Relaxed surfaces of Pd3NiFe8 (P4/mmm)

Miller indices refer to the conventional cell with roughly a = 3.8 Å, c = 10.7 Å. A slab's termination, or an adsorbate's site, needn't be the most stable one. Unless it was free, the lattice is the bulk crystal's, which may come from another functional.

A (113) slab (40 Fe, 5 Ni and 15 Pd atoms, net moment 128.2 μB), relaxed in r2SCAN:
60
Lattice="5.2191 0 0 2.6095 13.7041 0 0 0 22.924" pbc="T T F"
Fe 2.61 3.04 7.032
Fe 5.219 3.044 7.037
Pd 1.304 5.516 7.077
Pd 3.915 5.516 7.077
Fe 1.294 0.883 7.251
Fe 3.926 0.883 7.251
Fe 2.61 7.843 7.252
Fe 5.219 7.843 7.26
Fe 3.912 10.008 7.253
Fe 6.526 10.008 7.253
Pd 5.219 12.301 7.251
Ni 2.61 12.424 7.406
Pd 1.305 3.726 9.141
Pd 3.915 3.726 9.141
Fe 2.61 6.1 9.285
Fe 5.219 6.11 9.291
Ni 5.219 10.625 9.282
Pd 2.61 10.661 9.348
Fe 2.61 1.416 9.36
Fe 5.219 1.403 9.366
Fe 3.905 8.387 9.389
Fe 6.533 8.387 9.389
Fe 3.932 12.903 9.415
Fe 6.506 12.903 9.415
Fe 2.61 4.724 11.334
Fe 5.219 4.717 11.329
Fe 3.915 6.965 11.448
Fe 6.523 6.965 11.448
Pd 1.305 2.38 11.462
Pd 3.914 2.38 11.462
Ni 2.61 9.232 11.462
Pd 5.219 9.232 11.462
Fe 3.915 11.499 11.476
Fe 6.523 11.499 11.476
Fe 2.61 0.043 11.595
Fe 5.219 0.036 11.59
Fe 1.287 5.56 13.509
Fe 3.932 5.56 13.509
Fe 3.905 10.077 13.535
Fe 6.533 10.077 13.535
Fe 5.219 3.343 13.564
Fe 2.61 3.356 13.558
Pd 2.61 7.802 13.576
Ni 5.219 7.839 13.642
Fe 2.61 12.364 13.639
Fe 5.219 12.354 13.633
Pd 1.305 1.034 13.783
Pd 3.914 1.034 13.783
Ni 2.61 6.04 15.518
Fe 1.316 3.877 15.673
Fe 3.903 3.877 15.673
Pd 5.219 6.163 15.673
Fe 3.912 8.456 15.671
Fe 6.526 8.456 15.671
Fe 2.61 10.621 15.672
Fe 5.219 10.621 15.664
Pd 3.915 12.948 15.847
Pd 6.524 12.948 15.847
Fe 2.61 1.716 15.887
Fe 5.219 1.72 15.892

A (001) slab (8 Fe, 1 Ni and 3 Pd atoms, net moment 25.5 μB), relaxed in r2SCAN with the first 4 atoms held:
12
Lattice="3.6905 0 0 0 3.6905 0 0 0 23.5898" pbc="T T F"
Pd 0 0 10.826
Ni 1.845 1.845 10.826
Fe 1.845 0 12.661
Fe 0 1.845 12.661
Fe 0 0 7.211
Fe 1.845 1.845 7.203
Fe 1.845 0 8.988
Fe 0 1.845 8.988
Fe 0 0 14.525
Fe 1.845 1.845 14.531
Pd 1.845 0 16.403
Pd 0 1.845 16.403
